Relaxed surfaces of SiAsBO6 (P212121)

Miller indices refer to the conventional cell with roughly a = 13.6 Å, b = 7.0 Å, c = 4.6 Å. A slab's termination, or an adsorbate's site, needn't be the most stable one. Unless it was free, the lattice is the bulk crystal's, which may come from another functional.

A (100) slab (4 As, 4 B, 24 O and 4 Si atoms), relaxed in r2SCAN+rVV10:
36
Lattice="4.547 0 0 0 6.9556 0 0 0 27.7517" pbc="T T F"
O 2.893 5.315 6.816
O 0.811 3.503 7.491
As 2.265 4.334 7.904
B 0.058 2.815 8.412
O 3.258 3.042 8.555
O 0.628 1.872 9.212
O 1.672 5.029 9.387
O 3.519 6.85 9.796
Si 0.062 0.914 10.38
Si 2.359 5.987 10.514
O 1.252 0.078 11.063
O 3.883 1.808 11.562
O 2.969 5.138 11.731
O 1.283 3.535 12.095
B 2.318 4.391 12.741
As 0.02 2.712 12.835
O 3.304 3.586 13.518
O 1.577 5.198 13.742
O 0.697 1.72 14.009
O 3.516 0.108 14.234
As 2.254 6.189 14.916
B 4.503 0.914 15.011
O 0.99 0.058 15.657
O 3.852 1.66 16.021
O 2.937 5.286 16.19
O 1.022 3.556 16.689
Si 4.461 2.509 17.238
Si 2.212 4.392 17.371
O 3.301 3.372 17.956
O 0.601 1.552 18.365
O 1.646 5.35 18.539
O 3.563 6.52 19.197
B 2.216 6.293 19.339
As 0.008 0.857 19.848
O 1.463 0.025 20.261
O 3.928 1.837 20.935

A (100) slab (8 As, 8 B, 48 O and 8 Si atoms), relaxed in r2SCAN+rVV10 with the first 40 atoms held:
72
Lattice="4.547 0 0 0 6.9556 0 0 0 41.3489" pbc="T T F"
O 3.3 3.59 13.529
O 1.575 5.209 13.739
O 0.699 1.731 14.013
O 3.52 0.112 14.223
As 2.258 6.197 14.915
B 4.505 0.915 15.005
O 0.991 0.064 15.656
O 3.846 1.65 16.022
O 2.943 5.294 16.187
O 1.029 3.564 16.616
Si 4.461 2.549 17.192
Si 2.187 4.406 17.358
O 3.302 3.392 17.934
O 0.67 1.661 18.364
O 1.573 5.306 18.528
O 3.265 6.892 18.894
B 2.231 6.041 19.545
As 4.531 0.759 19.635
O 1.247 6.843 20.327
O 2.972 5.225 20.537
O 3.848 1.747 20.812
O 1.027 3.366 21.022
As 2.289 4.236 21.714
B 0.042 2.563 21.803
O 3.556 3.414 22.455
O 0.701 1.828 22.821
O 1.604 5.139 22.985
O 3.518 6.87 23.415
Si 0.086 0.928 23.991
Si 2.36 6.027 24.157
O 1.245 0.086 24.733
O 3.877 1.816 25.162
O 2.974 5.127 25.327
O 1.282 3.542 25.693
B 2.315 4.393 26.344
As 0.016 2.719 26.433
O 3.3 3.59 27.126
O 1.575 5.209 27.336
O 0.699 1.731 27.61
O 3.52 0.112 27.82
O 2.896 5.319 6.818
O 0.814 3.509 7.497
As 2.269 4.341 7.909
B 0.06 2.822 8.419
O 3.261 3.05 8.563
O 0.631 1.88 9.22
O 1.675 5.039 9.39
O 3.525 6.855 9.803
Si 0.067 0.92 10.387
Si 2.364 5.992 10.519
O 1.258 0.086 11.069
O 3.885 1.814 11.568
O 2.973 5.138 11.733
O 1.281 3.543 12.098
B 2.316 4.398 12.745
As 0.017 2.721 12.84
As 2.256 6.199 28.509
B 4.504 0.92 28.604
O 0.992 0.065 29.251
O 3.848 1.66 29.616
O 2.936 5.292 29.781
O 1.015 3.564 30.279
Si 4.456 2.515 30.83
Si 2.207 4.398 30.962
O 3.295 3.377 31.546
O 0.598 1.562 31.959
O 1.642 5.358 32.129
O 3.56 6.528 32.786
B 2.213 6.3 32.929
As 0.005 0.864 33.44
O 1.46 0.032 33.852
O 3.925 1.841 34.531
